Relaxed crystal structures

Li24Nb7WO32 (Cm), relaxed in r2SCAN:
{"group": "Cm", "cell": {"a": 11.872, "b": 11.868, "c": 8.39, "beta": 90.02}, "sites": [["Li", "2a", 0, 0, 0], ["Li", "2a", 0.2427, 0, 0.9966], ["Li", "2a", 0.4932, 0, 0.5025], ["Li", "2a", 0.7426, 0, 0.4991], ["Li", "4b", 0.1186, 0.1236, 0.788], ["Li", "4b", 0.1205, 0.3805, 0.2882], ["Li", "4b", 0.258, 0.242, 0.0134], ["Li", "4b", 0.2584, 0.2539, 0.5146], ["Li", "4b", 0.3627, 0.3626, 0.2723], ["Li", "4b", 0.3655, 0.1369, 0.7661], ["Li", "4b", 0.3784, 0.1336, 0.2759], ["Li", "4b", 0.3784, 0.3638, 0.7716], ["Li", "4b", 0.4833, 0.2398, 0.514], ["Li", "4b", 0.4838, 0.2562, 0.0133], ["Nb", "2a", 0.4804, 0, 0.0323], ["Nb", "2a", 0.7617, 0, 0.0338], ["Nb", "2a", 0.9813, 0, 0.5338], ["Nb", "4b", 0.1203, 0.1421, 0.2525], ["Nb", "4b", 0.1218, 0.3596, 0.751], ["W", "2a", 0.255, 0, 0.5334], ["O", "2a", 0.0092, 0, 0.2801], ["O", "2a", 0.2353, 0, 0.2884], ["O", "2a", 0.2418, 0, 0.7506], ["O", "2a", 0.4978, 0, 0.2546], ["O", "2a", 0.508, 0, 0.7786], ["O", "2a", 0.7352, 0, 0.779], ["O", "2a", 0.7444, 0, 0.2561], ["O", "2a", 0.9988, 0, 0.7563], ["O", "4b", 0.0008, 0.244, 0.2691], ["O", "4b", 0.0018, 0.2569, 0.7695], ["O", "4b", 0.1212, 0.3866, 0.006], ["O", "4b", 0.1216, 0.1166, 0.5057], ["O", "4b", 0.1221, 0.1223, 0.0304], ["O", "4b", 0.1218, 0.3771, 0.5296], ["O", "4b", 0.2415, 0.2426, 0.2693], ["O", "4b", 0.2412, 0.2566, 0.7697], ["O", "4b", 0.3642, 0.3801, 0.0161], ["O", "4b", 0.3653, 0.1176, 0.5168], ["O", "4b", 0.3773, 0.1192, 0.0138], ["O", "4b", 0.379, 0.3802, 0.5159]]}

Li24Nb7WO32 (Cm), relaxed in HSEsol:
{"group": "Cm", "cell": {"a": 11.779, "b": 11.766, "c": 8.312, "beta": 90.01}, "sites": [["Li", "2a", 0, 0, 0], ["Li", "2a", 0.243, 0, 0.9971], ["Li", "2a", 0.4932, 0, 0.5025], ["Li", "2a", 0.7423, 0, 0.4988], ["Li", "4b", 0.1186, 0.1236, 0.7885], ["Li", "4b", 0.1207, 0.3804, 0.2891], ["Li", "4b", 0.2585, 0.2415, 0.0138], ["Li", "4b", 0.2594, 0.254, 0.5153], ["Li", "4b", 0.3625, 0.3623, 0.2722], ["Li", "4b", 0.3657, 0.1372, 0.7662], ["Li", "4b", 0.3792, 0.1339, 0.2764], ["Li", "4b", 0.379, 0.3634, 0.7721], ["Li", "4b", 0.4834, 0.2392, 0.5145], ["Li", "4b", 0.4839, 0.2566, 0.0139], ["Nb", "2a", 0.4809, 0, 0.0324], ["Nb", "2a", 0.7616, 0, 0.0339], ["Nb", "2a", 0.9808, 0, 0.5336], ["Nb", "4b", 0.1206, 0.1419, 0.2532], ["Nb", "4b", 0.1221, 0.3597, 0.7517], ["W", "2a", 0.2552, 0, 0.534], ["O", "2a", 0.0096, 0, 0.2808], ["O", "2a", 0.2347, 0, 0.2886], ["O", "2a", 0.2416, 0, 0.7511], ["O", "2a", 0.4983, 0, 0.2544], ["O", "2a", 0.509, 0, 0.7795], ["O", "2a", 0.7349, 0, 0.7798], ["O", "2a", 0.7444, 0, 0.256], ["O", "2a", 0.9988, 0, 0.7559], ["O", "4b", 0.0013, 0.2436, 0.2696], ["O", "4b", 0.0023, 0.2572, 0.7701], ["O", "4b", 0.1212, 0.1155, 0.5061], ["O", "4b", 0.1215, 0.3871, 0.006], ["O", "4b", 0.1222, 0.1221, 0.0314], ["O", "4b", 0.1222, 0.3771, 0.5304], ["O", "4b", 0.2414, 0.2422, 0.2699], ["O", "4b", 0.2413, 0.2569, 0.7702], ["O", "4b", 0.3641, 0.3803, 0.0164], ["O", "4b", 0.3659, 0.1176, 0.5168], ["O", "4b", 0.378, 0.1191, 0.0141], ["O", "4b", 0.3791, 0.3803, 0.5161]]}

Li24Nb7TcO32 (Cm), relaxed in r2SCAN:
{"group": "Cm", "cell": {"a": 11.843, "b": 11.861, "c": 8.396, "beta": 90.01}, "sites": [["Li", "2a", 0, 0, 0], ["Li", "2a", 0.2427, 0, 0.001], ["Li", "2a", 0.4969, 0, 0.4953], ["Li", "2a", 0.7402, 0, 0.4963], ["Li", "4b", 0.1199, 0.3788, 0.7083], ["Li", "4b", 0.1258, 0.1188, 0.2139], ["Li", "4b", 0.2544, 0.2566, 0.4801], ["Li", "4b", 0.2575, 0.2423, 0.9837], ["Li", "4b", 0.3597, 0.1301, 0.2276], ["Li", "4b", 0.3628, 0.3631, 0.7235], ["Li", "4b", 0.3763, 0.1345, 0.7239], ["Li", "4b", 0.3777, 0.3619, 0.2239], ["Li", "4b", 0.4827, 0.2418, 0.4807], ["Li", "4b", 0.4839, 0.2571, 0.9834], ["Nb", "2a", 0.4795, 0, 0.9614], ["Nb", "2a", 0.7613, 0, 0.9624], ["Nb", "2a", 0.9797, 0, 0.461], ["Nb", "4b", 0.1194, 0.3592, 0.243], ["Nb", "4b", 0.1209, 0.1404, 0.7452], ["Tc", "2a", 0.2578, 0, 0.4698], ["O", "2a", 0.008, 0, 0.7153], ["O", "2a", 0.236, 0, 0.7199], ["O", "2a", 0.2481, 0, 0.2404], ["O", "2a", 0.4967, 0, 0.7388], ["O", "2a", 0.5063, 0, 0.2163], ["O", "2a", 0.7337, 0, 0.2164], ["O", "2a", 0.7435, 0, 0.7401], ["O", "2a", 0.9981, 0, 0.2399], ["O", "4b", 0.0009, 0.2426, 0.724], ["O", "4b", 0.1187, 0.3768, 0.4658], ["O", "4b", 0.1202, 0.3863, 0.9893], ["O", "4b", 0.1209, 0.1232, 0.9666], ["O", "4b", 0.1228, 0.1114, 0.4883], ["O", "4b", 0.2399, 0.2572, 0.2265], ["O", "4b", 0.2406, 0.2429, 0.7247], ["O", "4b", 0.3591, 0.1188, 0.4777], ["O", "4b", 0.3637, 0.38, 0.9799], ["O", "4b", 0.3775, 0.1201, 0.9789], ["O", "4b", 0.378, 0.3796, 0.4793], ["O", "4b", 0.4995, 0.2427, 0.2268]]}

Li24RuNb7O32 (R3m), relaxed in r2SCAN:
{"group": "R3m", "cell": {"a": 11.856, "c": 14.516}, "sites": [["Li", "9b", 0.087, 0.913, 0], ["Li", "9b", 0.092, 0.908, 0.5032], ["Li", "9b", 0.1709, 0.8291, 0.164], ["Li", "9b", 0.1734, 0.8266, 0.6645], ["Li", "18c", 0.0811, 0.4023, 0.0135], ["Li", "18c", 0.0841, 0.4095, 0.5134], ["Ru", "3a", 0, 0, 0.8493], ["Nb", "3a", 0, 0, 0.3564], ["Nb", "9b", 0.2391, 0.7609, 0.3352], ["Nb", "9b", 0.2395, 0.7605, 0.8352], ["O", "3a", 0, 0, 0.1017], ["O", "3a", 0, 0, 0.6038], ["O", "9b", 0.0758, 0.9242, 0.2534], ["O", "9b", 0.0757, 0.9243, 0.7556], ["O", "9b", 0.1711, 0.8289, 0.9209], ["O", "9b", 0.1716, 0.8284, 0.4217], ["O", "9b", 0.2533, 0.7467, 0.0855], ["O", "9b", 0.2555, 0.7445, 0.5848], ["O", "18c", 0.0907, 0.4229, 0.262], ["O", "18c", 0.0918, 0.4226, 0.7607]]}

Li24RuNb7O32 (R3m), relaxed in PBE0:
{"group": "R3m", "cell": {"a": 11.845, "c": 14.501}, "sites": [["Li", "9b", 0.087, 0.913, 0], ["Li", "9b", 0.0922, 0.9078, 0.5031], ["Li", "9b", 0.1711, 0.8289, 0.1641], ["Li", "9b", 0.1734, 0.8266, 0.6647], ["Li", "18c", 0.0808, 0.4019, 0.0137], ["Li", "18c", 0.084, 0.4096, 0.5135], ["Ru", "3a", 0, 0, 0.8493], ["Nb", "3a", 0, 0, 0.3563], ["Nb", "9b", 0.2393, 0.7607, 0.3355], ["Nb", "9b", 0.2398, 0.7602, 0.8354], ["O", "3a", 0, 0, 0.1026], ["O", "3a", 0, 0, 0.6049], ["O", "9b", 0.0753, 0.9247, 0.2532], ["O", "9b", 0.0751, 0.9249, 0.7558], ["O", "9b", 0.1721, 0.8279, 0.4216], ["O", "9b", 0.1716, 0.8284, 0.9206], ["O", "9b", 0.2537, 0.7463, 0.0851], ["O", "9b", 0.2561, 0.7439, 0.5842], ["O", "18c", 0.0917, 0.4236, 0.2627], ["O", "18c", 0.0927, 0.4233, 0.7613]]}

Li24RhNb7O32 (Cm), relaxed in r2SCAN:
{"group": "Cm", "cell": {"a": 11.863, "b": 11.856, "c": 8.376, "beta": 90.08}, "sites": [["Li", "2a", 0, 0, 0], ["Li", "2a", 0.2429, 0, 0.9992], ["Li", "2a", 0.4891, 0, 0.5056], ["Li", "2a", 0.74, 0, 0.5015], ["Li", "4b", 0.1194, 0.3806, 0.2912], ["Li", "4b", 0.1208, 0.1222, 0.7841], ["Li", "4b", 0.2571, 0.2506, 0.519], ["Li", "4b", 0.2578, 0.2413, 0.0143], ["Li", "4b", 0.3625, 0.1313, 0.7639], ["Li", "4b", 0.3618, 0.3614, 0.2748], ["Li", "4b", 0.3764, 0.1307, 0.2793], ["Li", "4b", 0.3778, 0.3617, 0.774], ["Li", "4b", 0.4826, 0.2392, 0.517], ["Li", "4b", 0.4831, 0.2559, 0.0146], ["Rh", "2a", 0.2512, 0, 0.5304], ["Nb", "2a", 0.4797, 0, 0.0346], ["Nb", "2a", 0.7613, 0, 0.0361], ["Nb", "2a", 0.9791, 0, 0.5362], ["Nb", "4b", 0.1203, 0.142, 0.2547], ["Nb", "4b", 0.1208, 0.3594, 0.7533], ["O", "2a", 0.009, 0, 0.2834], ["O", "2a", 0.236, 0, 0.2878], ["O", "2a", 0.244, 0, 0.7523], ["O", "2a", 0.4972, 0, 0.2571], ["O", "2a", 0.5067, 0, 0.7806], ["O", "2a", 0.7342, 0, 0.7809], ["O", "2a", 0.7439, 0, 0.2586], ["O", "2a", 0.9987, 0, 0.7583], ["O", "4b", 0.0004, 0.2572, 0.7708], ["O", "4b", 0.0008, 0.2438, 0.2733], ["O", "4b", 0.1205, 0.3767, 0.5316], ["O", "4b", 0.1205, 0.3864, 0.0083], ["O", "4b", 0.1216, 0.1151, 0.5106], ["O", "4b", 0.122, 0.1219, 0.0328], ["O", "4b", 0.2402, 0.2561, 0.7717], ["O", "4b", 0.2413, 0.2423, 0.2726], ["O", "4b", 0.364, 0.1165, 0.5199], ["O", "4b", 0.3638, 0.3799, 0.0183], ["O", "4b", 0.3765, 0.1192, 0.0165], ["O", "4b", 0.3785, 0.3792, 0.5186]]}

Li24PtNb7O32 (R3m), relaxed in r2SCAN:
{"group": "R3m", "cell": {"a": 11.871, "c": 14.538}, "sites": [["Li", "9b", 0.0863, 0.9137, 0], ["Li", "9b", 0.0922, 0.9078, 0.504], ["Li", "9b", 0.1705, 0.8295, 0.1647], ["Li", "9b", 0.1746, 0.8254, 0.6657], ["Li", "18c", 0.0815, 0.4017, 0.0152], ["Li", "18c", 0.0851, 0.4106, 0.5166], ["Pt", "3a", 0, 0, 0.8468], ["Nb", "3a", 0, 0, 0.3576], ["Nb", "9b", 0.2385, 0.7615, 0.3358], ["Nb", "9b", 0.2395, 0.7605, 0.8366], ["O", "3a", 0, 0, 0.1034], ["O", "3a", 0, 0, 0.6065], ["O", "9b", 0.0757, 0.9243, 0.2549], ["O", "9b", 0.0761, 0.9239, 0.7565], ["O", "9b", 0.1715, 0.8285, 0.9226], ["O", "9b", 0.1717, 0.8283, 0.4232], ["O", "9b", 0.2534, 0.7466, 0.0871], ["O", "9b", 0.2546, 0.7454, 0.5886], ["O", "18c", 0.0905, 0.4229, 0.2634], ["O", "18c", 0.0916, 0.4224, 0.7625]]}

Li24AgNb7O32 (R3m), relaxed in r2SCAN:
{"group": "R3m", "cell": {"a": 11.862, "c": 14.573}, "sites": [["Li", "9b", 0.0848, 0.9152, 0], ["Li", "9b", 0.0925, 0.9075, 0.5035], ["Li", "9b", 0.1703, 0.8297, 0.164], ["Li", "9b", 0.1735, 0.8265, 0.6681], ["Li", "18c", 0.0816, 0.4013, 0.0152], ["Li", "18c", 0.0866, 0.412, 0.5165], ["Ag", "3a", 0, 0, 0.8449], ["Nb", "3a", 0, 0, 0.3577], ["Nb", "9b", 0.2384, 0.7616, 0.3352], ["Nb", "9b", 0.2396, 0.7604, 0.8371], ["O", "3a", 0, 0, 0.1053], ["O", "3a", 0, 0, 0.6065], ["O", "9b", 0.0759, 0.9241, 0.2555], ["O", "9b", 0.0771, 0.9229, 0.7558], ["O", "9b", 0.1718, 0.8282, 0.4224], ["O", "9b", 0.1715, 0.8285, 0.923], ["O", "9b", 0.2534, 0.7466, 0.0872], ["O", "9b", 0.2548, 0.7452, 0.5888], ["O", "18c", 0.0901, 0.423, 0.2633], ["O", "18c", 0.0918, 0.4223, 0.7627]]}

Li24AuNb7O32 (R3m), relaxed in r2SCAN:
{"group": "R3m", "cell": {"a": 11.867, "c": 14.589}, "sites": [["Li", "9b", 0.085, 0.915, 0], ["Li", "9b", 0.0925, 0.9075, 0.5026], ["Li", "9b", 0.1702, 0.8298, 0.1633], ["Li", "9b", 0.1749, 0.8251, 0.6664], ["Li", "18c", 0.0818, 0.4013, 0.0148], ["Li", "18c", 0.086, 0.4111, 0.5163], ["Au", "3a", 0, 0, 0.8443], ["Nb", "3a", 0, 0, 0.3571], ["Nb", "9b", 0.2382, 0.7618, 0.3341], ["Nb", "9b", 0.2395, 0.7605, 0.8367], ["O", "3a", 0, 0, 0.1051], ["O", "3a", 0, 0, 0.6065], ["O", "9b", 0.0758, 0.9242, 0.2551], ["O", "9b", 0.0771, 0.9229, 0.7557], ["O", "9b", 0.1719, 0.8281, 0.4217], ["O", "9b", 0.1716, 0.8284, 0.9226], ["O", "9b", 0.2534, 0.7466, 0.0868], ["O", "9b", 0.2545, 0.7455, 0.5886], ["O", "18c", 0.0901, 0.4231, 0.2626], ["O", "18c", 0.0918, 0.4224, 0.7625]]}
